Relaxed structures from a DFT study of these cases:
- interstitial Si in VSi2 (P6222)
- Si on V's site in VSi2 (P6222)
- interstitial V in VSi2 (P6222)
- V vacancy in VSi2 (P6222)
- Si vacancy in VSi2 (P6222)
- V on Si's site in VSi2 (P6222)

They can include metastable forms and reference structures, such as a clean host or a free molecule. Learned potentials proposed many of the starting structures, and made any amorphous part.

A periodic cell (Si162V80), relaxed in r2SCAN:
242
Lattice="13.5865 0 0 -6.7932 11.7662 0 0 0 18.989" pbc="T T T"
Si 1.105 0.652 1.034
Si 10.217 3.27 1.034
Si 7.911 4.555 1.05
Si -3.382 11.133 1.05
Si 5.633 0.639 1.054
Si 10.184 0.65 1.055
V 3.403 1.963 1.058
V 7.919 1.959 1.058
Si 1.139 3.272 1.055
Si 5.689 3.283 1.054
Si -1.147 4.553 1.076
Si 3.357 4.553 1.055
V -3.388 5.868 1.055
V 1.137 5.888 1.051
V 5.664 5.885 1.055
Si -1.107 7.193 1.06
Si 3.424 7.207 1.055
Si 7.949 7.204 1.055
Si -3.42 8.484 1.055
Si 1.105 8.481 1.055
Si 5.636 8.496 1.06
V -5.67 9.82 1.055
V -1.135 9.804 1.055
V 3.392 9.801 1.051
Si 1.172 11.135 1.055
Si 5.676 11.135 1.076
Si -0.051 1.358 3.116
Si 11.373 2.564 3.116
V 2.252 0.017 3.154
Si 4.53 1.282 3.164
Si 9.071 1.276 3.159
Si 2.251 2.646 3.159
Si 6.792 2.64 3.164
V 0.007 3.927 3.182
V 4.534 3.925 3.163
V 9.07 3.905 3.154
Si -2.259 5.19 3.17
Si 2.264 5.2 3.163
Si 6.798 5.194 3.162
Si 0 6.564 3.165
Si 4.53 6.566 3.164
Si 9.059 6.566 3.164
V -2.267 7.849 3.165
V 2.264 7.844 3.164
V 6.796 7.839 3.165
Si -4.531 9.122 3.164
Si -0.002 9.123 3.164
Si 4.529 9.124 3.165
Si -2.269 10.494 3.162
Si 2.264 10.489 3.163
Si 6.788 10.498 3.17
V -0.005 11.764 3.163
V 4.521 11.761 3.182
Si 3.417 0.641 5.273
Si 7.951 0.639 5.272
Si 12.491 0.646 5.271
V 1.132 1.959 5.277
V 5.661 1.961 5.275
V 10.19 1.963 5.277
Si -1.169 3.276 5.271
Si 3.371 3.283 5.272
Si 7.905 3.281 5.273
Si 1.158 4.558 5.28
Si 5.689 4.56 5.274
Si 10.219 4.552 5.274
V -1.133 5.881 5.277
V 3.398 5.885 5.275
V 7.929 5.88 5.272
Si -3.422 7.204 5.273
Si 1.107 7.206 5.276
Si 5.636 7.206 5.273
Si -1.107 8.482 5.273
Si 3.422 8.482 5.276
Si 7.951 8.485 5.273
V -3.4 9.808 5.272
V 1.131 9.804 5.275
V 5.662 9.807 5.277
Si -5.69 11.137 5.274
Si -1.16 11.128 5.274
Si 3.371 11.13 5.28
Si 1.106 0.639 7.386
Si 5.634 0.639 7.384
Si 10.163 0.641 7.385
V -1.132 1.961 7.394
V 3.397 1.961 7.386
V 7.925 1.961 7.386
Si 1.159 3.281 7.385
Si 5.688 3.283 7.384
Si 10.216 3.283 7.386
Si -1.157 4.557 7.382
Si 3.371 4.559 7.383
Si 7.901 4.559 7.383
V -3.396 5.884 7.382
V 1.132 5.883 7.385
V 5.662 5.883 7.384
Si -1.108 7.205 7.385
Si 3.423 7.205 7.385
Si 7.951 7.205 7.383
Si -3.423 8.484 7.383
Si 1.106 8.483 7.385
Si 5.636 8.483 7.385
V -5.661 9.805 7.382
V -1.133 9.805 7.384
V 3.397 9.805 7.385
Si -3.372 11.129 7.383
Si 1.158 11.129 7.383
Si 5.686 11.132 7.382
V 2.265 0 9.495
V 6.793 0 9.494
V 11.322 0 9.494
Si 0.002 1.277 9.496
Si 4.529 1.277 9.495
Si 9.057 1.277 9.495
Si 2.265 2.645 9.495
Si 6.793 2.645 9.495
Si 11.32 2.645 9.496
V 0 3.922 9.494
V 4.529 3.922 9.494
V 9.057 3.922 9.495
Si -2.264 5.2 9.494
Si 2.266 5.2 9.494
Si 6.794 5.2 9.494
Si 0 6.567 9.494
Si 4.529 6.567 9.494
Si 9.058 6.567 9.494
V -2.265 7.845 9.494
V 2.264 7.844 9.494
V 6.794 7.844 9.494
Si -4.529 9.121 9.494
Si -0.001 9.122 9.494
Si 4.529 9.121 9.494
Si -2.265 10.489 9.494
Si 2.263 10.489 9.494
Si 6.793 10.488 9.494
Si 3.423 0.638 11.604
Si 7.951 0.638 11.605
Si 12.48 0.637 11.603
V 1.132 1.961 11.605
V 5.661 1.961 11.605
V 10.19 1.961 11.605
Si -1.158 3.285 11.603
Si 3.371 3.284 11.605
Si 7.899 3.284 11.604
Si 1.159 4.562 11.604
Si 5.687 4.561 11.605
Si 10.215 4.561 11.605
V -1.132 5.884 11.604
V 3.397 5.884 11.604
V 7.925 5.884 11.604
Si -3.423 7.205 11.605
Si 1.106 7.206 11.604
Si 5.636 7.206 11.605
Si -1.107 8.482 11.605
Si 3.423 8.483 11.604
Si 7.952 8.483 11.605
V -3.396 9.804 11.604
V 1.132 9.805 11.604
V 5.661 9.805 11.604
Si -5.686 11.127 11.605
Si -1.158 11.127 11.605
Si 3.37 11.127 11.604
Si 1.103 0.642 13.716
Si 5.635 0.639 13.714
Si 10.166 0.637 13.714
V -1.132 1.961 13.704
V 3.396 1.961 13.714
V 7.926 1.961 13.714
Si 1.156 3.285 13.714
Si 5.687 3.284 13.714
Si 10.219 3.28 13.716
Si -1.158 4.561 13.713
Si 3.37 4.562 13.715
Si 7.9 4.562 13.714
V -3.397 5.883 13.717
V 1.133 5.883 13.713
V 5.662 5.883 13.715
Si -1.105 7.204 13.716
Si 3.423 7.206 13.715
Si 7.951 7.206 13.716
Si -3.422 8.482 13.716
Si 1.106 8.482 13.715
Si 5.634 8.485 13.716
V -5.66 9.805 13.717
V -1.133 9.805 13.715
V 3.396 9.805 13.713
Si -3.371 11.126 13.714
Si 1.159 11.127 13.715
Si 5.687 11.128 13.713
V 2.262 0.001 15.822
V 6.791 0 15.824
V 11.324 -0.001 15.822
Si -0.012 1.272 15.828
Si 4.53 1.278 15.823
Si 9.06 1.276 15.819
Si 2.262 2.646 15.819
Si 6.792 2.644 15.823
Si 11.334 2.65 15.828
V -0.002 3.923 15.822
V 4.531 3.923 15.824
V 9.06 3.922 15.822
Si -2.258 5.192 15.825
Si 2.264 5.2 15.827
Si 6.794 5.2 15.826
Si -0.001 6.56 15.826
Si 4.529 6.569 15.825
Si 9.059 6.565 15.826
V -2.264 7.84 15.827
V 2.264 7.844 15.824
V 6.793 7.849 15.827
Si -4.53 9.123 15.826
Si -0.001 9.12 15.825
Si 4.529 9.128 15.826
Si -2.265 10.488 15.826
Si 2.265 10.488 15.827
Si 6.787 10.496 15.825
Si 3.42 0.64 17.933
Si 7.951 0.639 17.935
V 1.14 1.965 17.917
V 5.661 1.961 17.934
V 10.182 1.957 17.917
Si 3.371 3.283 17.935
Si 7.902 3.282 17.933
Si 1.153 4.548 17.94
Si 5.687 4.563 17.935
Si 10.221 4.552 17.929
V -1.124 5.864 17.944
V 3.401 5.886 17.936
V 7.922 5.888 17.934
Si -3.423 7.204 17.935
Si 1.111 7.204 17.935
Si 5.633 7.212 17.937
Si -1.104 8.476 17.937
Si 3.418 8.484 17.935
Si 7.952 8.485 17.935
V -3.393 9.801 17.934
V 1.128 9.802 17.936
V 5.653 9.825 17.944
Si -5.692 11.137 17.929
Si -1.158 11.126 17.935
Si 3.376 11.14 17.94
Si 12.436 0.723 17.983
Si -1.114 3.199 17.983

A periodic cell (Si161V81), relaxed in r2SCAN:
242
Lattice="13.5865 0 0 -6.7932 11.7662 0 0 0 18.989" pbc="T T T"
V 3.425 1.968 0.999
Si 5.699 3.285 1.048
Si -1.142 4.557 1.048
Si 5.623 0.647 1.079
Si 10.167 0.638 1.056
Si 1.149 0.674 1.076
V -1.128 1.961 1.058
V 7.933 1.963 1.053
Si 10.222 3.283 1.058
Si 3.369 4.527 1.082
Si 7.906 4.564 1.056
V -3.397 5.884 1.053
V 1.135 5.89 1.068
V 5.664 5.884 1.056
Si -1.104 7.204 1.058
Si 3.423 7.198 1.061
Si 7.954 7.206 1.057
Si -3.414 8.484 1.054
Si 1.108 8.483 1.056
Si 5.636 8.487 1.059
V -5.652 9.81 1.066
V -1.125 9.803 1.054
V 3.4 9.808 1.057
Si -3.363 11.133 1.05
Si 1.156 11.131 1.057
Si 5.702 11.14 1.061
Si 1.217 3.241 1.171
V 6.789 0.004 3.167
V 11.326 0.004 3.163
Si 9.058 1.278 3.165
Si 0.127 1.371 3.164
Si 4.402 1.371 3.166
Si 6.782 2.633 3.16
Si 11.334 2.633 3.17
V -0.054 3.948 3.173
V 4.583 3.948 3.156
V 9.058 3.918 3.165
Si 2.264 5.075 3.165
Si -2.267 5.192 3.159
Si 6.795 5.192 3.171
Si 0.007 6.56 3.169
Si 4.522 6.56 3.161
Si 9.058 6.559 3.165
V -2.264 7.844 3.166
V 2.264 7.828 3.165
V 6.793 7.844 3.164
Si -4.529 9.106 3.165
Si 0 9.121 3.165
Si 4.529 9.121 3.164
Si -2.261 10.51 3.158
Si 2.264 10.491 3.165
Si 6.79 10.51 3.171
V -4.529 11.695 3.165
Si 3.311 3.241 5.158
Si 1.16 4.527 5.247
Si 7.948 0.638 5.274
Si 12.492 0.647 5.251
Si 3.38 0.674 5.254
V 1.104 1.968 5.33
V 5.657 1.961 5.272
V 10.182 1.963 5.276
Si -1.17 3.285 5.282
Si 7.894 3.283 5.272
Si 5.671 4.557 5.282
Si 10.209 4.564 5.274
V -1.135 5.884 5.274
V 3.394 5.89 5.262
V 7.926 5.884 5.277
Si -3.425 7.206 5.272
Si 1.106 7.198 5.268
Si 5.633 7.204 5.272
Si -1.107 8.487 5.27
Si 3.421 8.483 5.274
Si 7.943 8.484 5.276
V -3.405 9.81 5.263
V 1.128 9.808 5.273
V 5.654 9.803 5.276
Si -5.695 11.133 5.279
Si -1.173 11.14 5.268
Si 3.373 11.131 5.272
Si 3.375 4.532 7.334
Si 1.11 0.637 7.393
Si 5.635 0.64 7.382
Si 10.163 0.638 7.384
V -1.126 1.961 7.382
V 3.398 1.963 7.387
V 7.927 1.961 7.384
Si 1.158 3.289 7.393
Si 5.683 3.28 7.38
Si 10.214 3.286 7.383
Si -1.158 4.565 7.385
Si 7.897 4.56 7.383
V -3.398 5.885 7.384
V 1.131 5.882 7.374
V 5.659 5.882 7.384
Si -1.109 7.208 7.383
Si 3.418 7.197 7.383
Si 7.95 7.206 7.384
Si -3.423 8.488 7.382
Si 1.106 8.481 7.379
Si 5.633 8.482 7.384
V -1.133 9.808 7.38
V 3.396 9.805 7.383
V 7.923 9.804 7.384
Si -3.37 11.138 7.373
Si 1.157 11.127 7.382
Si 5.682 11.132 7.378
V 2.265 0 9.495
V 6.792 0 9.493
V 11.32 -0.001 9.495
Si -0.002 1.278 9.497
Si 4.529 1.277 9.493
Si 9.057 1.277 9.493
Si 2.265 2.644 9.496
Si 6.792 2.645 9.492
Si 11.321 2.644 9.494
V -0.002 3.923 9.495
V 4.527 3.922 9.488
V 9.057 3.921 9.494
Si -2.265 5.2 9.494
Si 2.274 5.197 9.477
Si 6.793 5.2 9.493
Si 0.001 6.565 9.491
Si 4.527 6.565 9.492
Si 9.057 6.567 9.494
V -2.265 7.844 9.493
V 2.263 7.843 9.492
V 6.792 7.844 9.494
Si -4.53 9.122 9.494
Si -0.001 9.121 9.492
Si 4.528 9.121 9.494
Si -2.267 10.488 9.49
Si 2.263 10.488 9.493
Si 6.789 10.489 9.492
Si 3.422 0.639 11.604
Si 7.95 0.639 11.604
Si 12.479 0.638 11.606
V 1.132 1.961 11.605
V 5.661 1.962 11.603
V 10.189 1.961 11.604
Si -1.158 3.284 11.605
Si 3.372 3.286 11.605
Si 7.899 3.283 11.604
Si 1.161 4.564 11.599
Si 5.686 4.561 11.603
Si 10.215 4.561 11.605
V -1.132 5.883 11.604
V 3.396 5.883 11.603
V 7.925 5.883 11.604
Si -3.423 7.206 11.604
Si 1.106 7.205 11.603
Si 5.634 7.205 11.604
Si -1.106 8.482 11.603
Si 3.421 8.482 11.604
Si 7.951 8.483 11.604
V -3.397 9.805 11.604
V 1.131 9.805 11.604
V 5.66 9.805 11.605
Si -5.688 11.127 11.604
Si -1.159 11.126 11.602
Si 3.369 11.127 11.604
Si 1.107 0.639 13.714
Si 5.636 0.638 13.712
Si 10.165 0.639 13.715
V -1.132 1.962 13.716
V 3.396 1.961 13.714
V 7.926 1.961 13.714
Si 1.157 3.286 13.714
Si 5.687 3.284 13.713
Si 10.217 3.283 13.715
Si -1.157 4.561 13.716
Si 3.367 4.564 13.72
Si 7.9 4.561 13.714
V -3.396 5.883 13.715
V 1.133 5.883 13.716
V 5.661 5.883 13.715
Si -1.105 7.205 13.715
Si 3.422 7.205 13.715
Si 7.951 7.206 13.714
Si -3.422 8.483 13.715
Si 1.108 8.482 13.715
Si 5.635 8.482 13.716
V -5.661 9.805 13.715
V -1.131 9.805 13.714
V 3.397 9.805 13.715
Si -3.369 11.127 13.715
Si 1.16 11.127 13.714
Si 5.688 11.126 13.717
V 2.264 0 15.823
V 6.795 -0.001 15.823
V 11.323 0 15.826
Si 0 1.277 15.825
Si 4.531 1.278 15.822
Si 9.058 1.277 15.825
Si 2.263 2.644 15.823
Si 6.794 2.644 15.824
Si 11.324 2.645 15.827
V 0.002 3.922 15.831
V 4.531 3.923 15.824
V 9.058 3.921 15.824
Si -2.264 5.2 15.825
Si 2.255 5.197 15.842
Si 6.794 5.2 15.824
Si 0.002 6.565 15.827
Si 4.527 6.565 15.827
Si 9.058 6.567 15.824
V -2.263 7.844 15.825
V 2.266 7.843 15.827
V 6.794 7.844 15.825
Si -4.528 9.122 15.825
Si 0.001 9.121 15.825
Si 4.529 9.121 15.827
Si -2.261 10.489 15.826
Si 2.265 10.488 15.825
Si 6.796 10.488 15.828
Si 3.419 0.637 17.925
Si 7.952 0.638 17.935
Si 12.481 0.64 17.937
V 1.131 1.963 17.932
V 5.655 1.961 17.937
V 10.189 1.961 17.935
Si -1.154 3.28 17.939
Si 3.371 3.289 17.925
Si 7.901 3.286 17.935
Si 5.686 4.565 17.934
Si 10.218 4.56 17.935
V -1.13 5.882 17.935
V 3.398 5.882 17.945
V 7.927 5.885 17.934
Si -3.421 7.206 17.934
Si 1.111 7.197 17.936
Si 5.637 7.208 17.936
Si -1.104 8.482 17.935
Si 3.423 8.481 17.939
Si 7.952 8.488 17.937
V -3.395 9.804 17.934
V 1.132 9.805 17.935
V 5.661 9.808 17.939
Si -5.688 11.138 17.946
Si -1.153 11.132 17.941
Si 3.372 11.127 17.936
Si 1.154 4.532 17.985

A periodic cell (Si161V82), relaxed in r2SCAN:
243
Lattice="13.5865 0 0 -6.7932 11.7662 0 0 0 18.989" pbc="T T T"
Si 5.641 0.638 1.048
V 3.417 1.961 0.998
V 12.436 1.958 1.043
Si 1.154 3.275 1.045
Si 5.69 3.279 1.048
Si -1.16 4.557 1.042
Si -3.362 11.127 1.037
Si 10.163 0.637 1.054
Si 1.131 0.687 1.058
V 7.929 1.962 1.054
Si 10.213 3.283 1.055
Si 3.364 4.537 1.069
Si 7.898 4.561 1.054
V -3.397 5.884 1.056
V 1.137 5.889 1.053
V 5.66 5.881 1.056
Si -1.106 7.203 1.055
Si 3.426 7.203 1.056
Si 7.95 7.206 1.056
Si -3.422 8.486 1.053
Si 1.109 8.485 1.054
Si 5.637 8.484 1.056
V -5.662 9.811 1.053
V -1.129 9.804 1.054
V 3.398 9.806 1.057
Si 1.159 11.127 1.056
Si 5.694 11.133 1.055
V -0.007 3.909 3.146
V 6.789 0.002 3.166
V 11.326 0.002 3.164
Si 0.002 1.298 3.177
Si 4.526 1.298 3.153
Si 9.058 1.277 3.165
V 2.264 2.489 3.165
Si 6.795 2.641 3.164
Si 11.321 2.641 3.165
V 4.536 3.909 3.184
V 9.058 3.925 3.165
Si -2.261 5.195 3.162
Si 2.264 5.152 3.165
Si 6.789 5.195 3.168
Si 0.005 6.562 3.164
Si 4.524 6.562 3.166
Si 9.058 6.566 3.165
V -2.264 7.845 3.162
V 2.264 7.833 3.165
V 6.793 7.845 3.168
Si -4.529 9.124 3.165
Si 0.001 9.119 3.165
Si 4.528 9.119 3.165
Si -2.259 10.494 3.162
Si 2.264 10.488 3.165
Si 6.788 10.494 3.168
V -4.529 11.753 3.165
Si 7.952 0.637 5.276
Si 12.474 0.638 5.282
Si 3.398 0.687 5.272
V 1.112 1.961 5.331
V 5.679 1.958 5.287
V 10.186 1.962 5.275
Si -1.162 3.279 5.281
Si 3.375 3.275 5.284
Si 7.902 3.283 5.275
Si 1.165 4.537 5.261
Si 5.689 4.557 5.288
Si 10.217 4.561 5.275
V -1.131 5.881 5.274
V 3.392 5.889 5.277
V 7.926 5.884 5.274
Si -3.421 7.206 5.274
Si 1.103 7.203 5.273
Si 5.634 7.203 5.275
Si -1.108 8.484 5.273
Si 3.42 8.485 5.276
Si 7.951 8.486 5.276
V -3.395 9.811 5.276
V 1.131 9.806 5.273
V 5.658 9.804 5.275
Si -5.696 11.127 5.292
Si -1.165 11.133 5.275
Si 3.37 11.127 5.274
Si 1.107 0.634 7.411
Si 5.633 0.638 7.389
Si 10.164 0.638 7.386
V -1.13 1.96 7.395
V 3.396 1.962 7.406
V 7.925 1.96 7.385
Si 1.163 3.294 7.407
Si 5.687 3.282 7.394
Si 10.218 3.282 7.385
Si -1.157 4.562 7.386
Si 3.368 4.558 7.384
Si 7.9 4.561 7.385
V -3.397 5.883 7.385
V 1.133 5.885 7.384
V 5.659 5.882 7.387
Si -1.107 7.204 7.383
Si 3.42 7.206 7.388
Si 7.951 7.205 7.385
Si -3.423 8.485 7.385
Si 1.105 8.483 7.383
Si 5.636 8.482 7.386
V -5.661 9.803 7.39
V -1.135 9.805 7.384
V 3.397 9.805 7.387
Si -3.373 11.134 7.383
Si 1.157 11.126 7.385
Si 5.686 11.125 7.392
V 2.266 -0.001 9.505
V 6.794 -0.001 9.495
Si -0.002 1.279 9.503
Si 4.529 1.277 9.5
Si 9.058 1.277 9.495
Si 2.264 2.647 9.507
Si 6.795 2.644 9.497
Si 11.32 2.645 9.497
V -0.003 3.924 9.502
V 4.528 3.925 9.5
V 9.058 3.922 9.495
Si -2.265 5.2 9.494
Si 2.265 5.203 9.497
Si 6.794 5.199 9.496
Si -0.001 6.567 9.494
Si 4.529 6.566 9.497
Si 9.057 6.566 9.495
V -2.264 7.844 9.494
V 2.263 7.845 9.495
V 6.793 7.844 9.496
Si -4.529 9.12 9.496
Si -0.001 9.122 9.494
Si 4.529 9.121 9.496
Si -2.266 10.489 9.493
Si 2.264 10.489 9.495
Si 6.793 10.488 9.499
V 4.528 11.765 9.499
Si 3.424 0.638 11.607
Si 7.952 0.639 11.604
Si 12.478 0.638 11.608
V 1.132 1.961 11.608
V 5.662 1.961 11.605
V 10.19 1.961 11.605
Si -1.16 3.284 11.607
Si 3.372 3.286 11.607
Si 7.901 3.284 11.605
Si 1.158 4.563 11.605
Si 5.688 4.563 11.606
Si 10.215 4.561 11.604
V -1.133 5.884 11.604
V 3.397 5.885 11.606
V 7.926 5.884 11.605
Si -3.423 7.206 11.604
Si 1.105 7.207 11.604
Si 5.635 7.206 11.605
Si -1.106 8.483 11.603
Si 3.422 8.483 11.605
Si 7.951 8.482 11.605
V -3.397 9.805 11.604
V 1.131 9.805 11.604
V 5.66 9.805 11.606
Si -5.688 11.126 11.607
Si -1.158 11.126 11.603
Si 3.369 11.127 11.605
Si 1.105 0.638 13.712
Si 5.637 0.638 13.711
Si 10.164 0.639 13.714
V -1.133 1.961 13.714
V 3.397 1.961 13.711
V 7.926 1.961 13.713
Si 1.157 3.286 13.711
Si 5.689 3.284 13.712
Si 10.215 3.284 13.713
Si -1.16 4.563 13.713
Si 3.37 4.563 13.714
Si 7.9 4.561 13.714
V -3.397 5.884 13.714
V 1.132 5.885 13.712
V 5.661 5.884 13.715
Si -1.107 7.206 13.713
Si 3.423 7.207 13.714
Si 7.951 7.206 13.715
Si -3.422 8.482 13.713
Si 1.107 8.483 13.714
Si 5.635 8.483 13.715
V -5.661 9.805 13.714
V -1.131 9.805 13.713
V 3.397 9.805 13.715
Si -3.369 11.126 13.711
Si 1.159 11.127 13.713
Si 5.687 11.126 13.716
V 2.263 -0.001 15.814
V 11.321 -0.001 15.823
Si 0 1.277 15.819
Si 4.531 1.279 15.816
Si 9.057 1.277 15.823
Si 2.264 2.647 15.812
Si 6.795 2.645 15.821
Si 11.32 2.644 15.821
V 0.001 3.925 15.819
V 4.532 3.924 15.817
V 9.058 3.922 15.824
Si -2.265 5.199 15.823
Si 2.264 5.203 15.822
Si 6.794 5.2 15.824
Si 0 6.566 15.822
Si 4.529 6.567 15.825
Si 9.058 6.566 15.824
V -2.264 7.844 15.823
V 2.266 7.845 15.824
V 6.793 7.844 15.825
Si -4.529 9.12 15.822
Si 0 9.121 15.823
Si 4.53 9.122 15.825
Si -2.265 10.488 15.82
Si 2.265 10.489 15.824
Si 6.795 10.489 15.826
V 0.001 11.765 15.82
Si 3.422 0.634 17.908
Si 7.951 0.638 17.933
Si 12.482 0.638 17.93
V 1.133 1.962 17.913
V 5.659 1.96 17.924
V 10.191 1.96 17.934
Si -1.159 3.282 17.925
Si 3.366 3.294 17.912
Si 7.897 3.282 17.933
Si 1.16 4.558 17.935
Si 5.686 4.562 17.932
Si 10.215 4.561 17.933
V -1.13 5.882 17.931
V 3.396 5.885 17.935
V 7.926 5.883 17.934
Si -3.422 7.205 17.934
Si 1.109 7.206 17.931
Si 5.636 7.204 17.935
Si -1.107 8.482 17.932
Si 3.424 8.483 17.936
Si 7.952 8.485 17.934
V -3.397 9.803 17.929
V 1.132 9.805 17.932
V 5.664 9.805 17.935
Si -5.685 11.134 17.935
Si -1.157 11.125 17.927
Si 3.372 11.126 17.934

A periodic cell (Si163V80), relaxed in r2SCAN:
243
Lattice="13.5865 0 0 -6.7932 11.7662 0 0 0 18.989" pbc="T T T"
Si 1.219 0.611 1.05
Si 10.192 3.256 1.025
Si 5.647 0.645 1.055
Si 10.135 0.622 1.055
V 3.429 1.977 1.058
V 7.923 1.955 1.057
Si -0.74 2.188 1.055
Si 5.709 3.284 1.057
Si 1.365 3.403 1.055
Si 3.461 4.613 1.055
Si 7.914 4.558 1.051
Si -1.125 4.672 1.06
V -3.376 5.86 1.055
V 1.162 5.903 1.052
V 5.683 5.896 1.055
Si -1.092 7.229 1.051
Si 3.434 7.224 1.053
Si 7.955 7.207 1.055
Si -3.418 8.486 1.055
Si 1.118 8.49 1.055
Si 5.64 8.497 1.059
V -5.671 9.834 1.054
V -1.127 9.808 1.055
V 3.39 9.806 1.053
Si -3.343 11.128 1.059
Si 1.161 11.129 1.055
Si 5.651 11.121 1.084
V 0.021 3.87 3.122
Si 0.001 1.254 3.229
Si 4.541 1.273 3.171
Si 9.054 1.26 3.173
Si 2.291 2.628 3.184
Si 6.801 2.637 3.169
Si 11.325 2.556 3.183
V 4.548 3.922 3.172
V 9.081 3.897 3.153
Si -2.247 5.171 3.172
Si 2.283 5.193 3.162
Si 6.807 5.193 3.166
Si 0.006 6.561 3.163
Si 4.54 6.568 3.168
Si 9.066 6.558 3.163
V -2.261 7.836 3.162
V 2.268 7.839 3.165
V 6.8 7.839 3.165
Si -4.525 9.119 3.165
Si 0.001 9.115 3.166
Si 4.528 9.12 3.171
Si -2.259 10.484 3.173
Si 2.261 10.482 3.167
Si 6.785 10.476 3.173
V -4.528 11.765 3.173
V -0.004 11.757 3.168
V 4.512 11.755 3.201
Si 3.427 0.637 5.281
Si 7.945 0.633 5.281
Si 12.463 0.629 5.311
V 1.141 1.958 5.287
V 5.667 1.958 5.28
V 10.184 1.951 5.292
Si -1.151 3.276 5.274
Si 3.383 3.285 5.282
Si 7.908 3.278 5.275
Si 10.22 4.545 5.275
Si 1.157 4.551 5.266
Si 5.697 4.559 5.278
V -1.13 5.875 5.271
V 3.399 5.88 5.274
V 7.935 5.877 5.274
Si -3.416 7.198 5.272
Si 1.108 7.198 5.275
Si 5.641 7.204 5.276
Si -1.106 8.476 5.274
Si 3.423 8.476 5.279
Si 7.956 8.478 5.276
V -3.397 9.804 5.276
V 1.129 9.798 5.278
V 5.663 9.802 5.284
Si -5.686 11.127 5.282
Si -1.157 11.123 5.281
Si 3.36 11.117 5.286
Si 1.107 0.636 7.391
Si 5.634 0.636 7.388
Si 10.161 0.632 7.393
V -1.131 1.959 7.397
V 3.399 1.959 7.389
V 7.925 1.958 7.389
Si 1.163 3.284 7.387
Si 5.689 3.282 7.387
Si 10.218 3.28 7.39
Si -1.156 4.556 7.383
Si 3.372 4.56 7.387
Si 7.902 4.557 7.385
V -3.394 5.879 7.381
V 1.134 5.877 7.383
V 5.663 5.881 7.386
Si -1.106 7.199 7.383
Si 3.423 7.2 7.386
Si 7.953 7.2 7.385
Si -3.421 8.479 7.385
Si 1.106 8.477 7.386
Si 5.636 8.476 7.388
V -1.132 9.8 7.386
V 3.396 9.799 7.389
V 7.926 9.8 7.386
Si -3.371 11.124 7.387
Si 1.156 11.122 7.388
Si 5.688 11.119 7.397
Si 0.002 1.275 9.498
Si 4.529 1.276 9.497
Si 9.056 1.276 9.496
Si 2.265 2.643 9.496
Si 6.793 2.643 9.496
Si 11.321 2.644 9.497
V 0.001 3.921 9.494
V 4.53 3.921 9.495
V 9.058 3.921 9.494
Si -2.262 5.199 9.491
Si 2.265 5.198 9.495
Si 6.795 5.198 9.494
Si 0.001 6.565 9.492
Si 4.53 6.565 9.495
Si 9.06 6.565 9.493
V -2.264 7.842 9.494
V 2.265 7.842 9.494
V 6.795 7.842 9.495
Si -4.527 9.119 9.495
Si 0 9.119 9.494
Si 4.53 9.119 9.496
Si -2.264 10.487 9.495
Si 2.264 10.486 9.495
Si 6.797 10.485 9.499
V -4.528 11.764 9.497
V -0.001 11.764 9.496
V 4.529 11.764 9.497
Si 3.422 0.641 11.607
Si 7.949 0.639 11.603
Si 12.479 0.639 11.602
V 1.131 1.963 11.605
V 5.66 1.963 11.605
V 10.188 1.963 11.602
Si -1.159 3.286 11.601
Si 3.37 3.284 11.604
Si 7.898 3.286 11.602
Si 1.157 4.562 11.603
Si 5.686 4.563 11.604
Si 10.215 4.566 11.599
V -1.133 5.885 11.602
V 3.396 5.885 11.604
V 7.924 5.886 11.603
Si -3.424 7.208 11.604
Si 1.105 7.206 11.602
Si 5.635 7.208 11.605
Si -1.108 8.484 11.604
Si 3.421 8.483 11.603
Si 7.951 8.486 11.605
V -3.398 9.807 11.605
V 1.13 9.806 11.603
V 5.66 9.806 11.605
Si -5.686 11.129 11.607
Si -1.16 11.129 11.605
Si 3.369 11.127 11.602
Si 1.103 0.643 13.716
Si 5.629 0.641 13.713
Si 10.157 0.64 13.706
V -1.133 1.963 13.702
V 3.392 1.965 13.715
V 7.92 1.964 13.71
Si 1.161 3.288 13.712
Si 5.683 3.287 13.713
Si 10.208 3.288 13.702
Si -1.16 4.563 13.708
Si 3.37 4.562 13.712
Si 7.894 4.565 13.711
V 1.131 5.886 13.71
V 5.66 5.886 13.713
V 10.186 5.886 13.713
Si -1.109 7.207 13.712
Si 3.422 7.208 13.712
Si 7.947 7.209 13.714
Si -3.425 8.486 13.714
Si 1.104 8.483 13.711
Si 5.633 8.487 13.714
V -5.664 9.809 13.718
V -1.137 9.808 13.713
V 3.394 9.807 13.71
Si -3.376 11.131 13.716
Si 1.152 11.129 13.711
Si 5.685 11.132 13.709
V 2.258 0.006 15.828
V 6.785 0.001 15.821
V 11.311 0 15.807
Si -0.003 1.288 15.825
Si 4.523 1.283 15.824
Si 9.043 1.273 15.813
Si 2.256 2.649 15.833
Si 6.788 2.648 15.82
Si 11.305 2.634 15.788
V 0.002 3.931 15.812
V 4.527 3.925 15.825
V 9.055 3.925 15.815
Si -2.264 5.2 15.816
Si 2.272 5.209 15.817
Si 6.794 5.205 15.823
Si 0.001 6.571 15.818
Si 4.533 6.576 15.821
Si 9.055 6.573 15.823
V -2.266 7.844 15.823
V 2.265 7.85 15.819
V 6.793 7.856 15.825
Si -4.531 9.131 15.827
Si -0.003 9.125 15.818
Si 4.528 9.132 15.824
Si -2.271 10.492 15.825
Si 2.256 10.486 15.818
Si 6.782 10.501 15.824
Si 3.42 0.647 17.936
Si 7.943 0.639 17.931
Si 12.405 0.686 17.916
V 5.658 1.967 17.934
V 10.171 1.952 17.898
Si -1.178 3.295 17.87
Si 3.374 3.303 17.937
Si 7.898 3.283 17.928
Si 1.157 4.592 17.915
Si 5.693 4.57 17.931
Si 10.201 4.561 17.925
V -1.133 5.885 17.925
V 3.406 5.899 17.927
V 7.924 5.891 17.933
Si -3.423 7.21 17.934
Si 1.108 7.218 17.928
Si 5.636 7.22 17.933
Si -1.108 8.49 17.926
Si 3.42 8.493 17.93
Si 7.948 8.495 17.936
V -3.401 9.812 17.937
V 1.122 9.807 17.931
V 5.651 9.837 17.946
Si -1.163 11.132 17.932
Si 3.354 11.133 17.926
Si -5.703 11.157 17.927
V 1.097 2.005 17.977
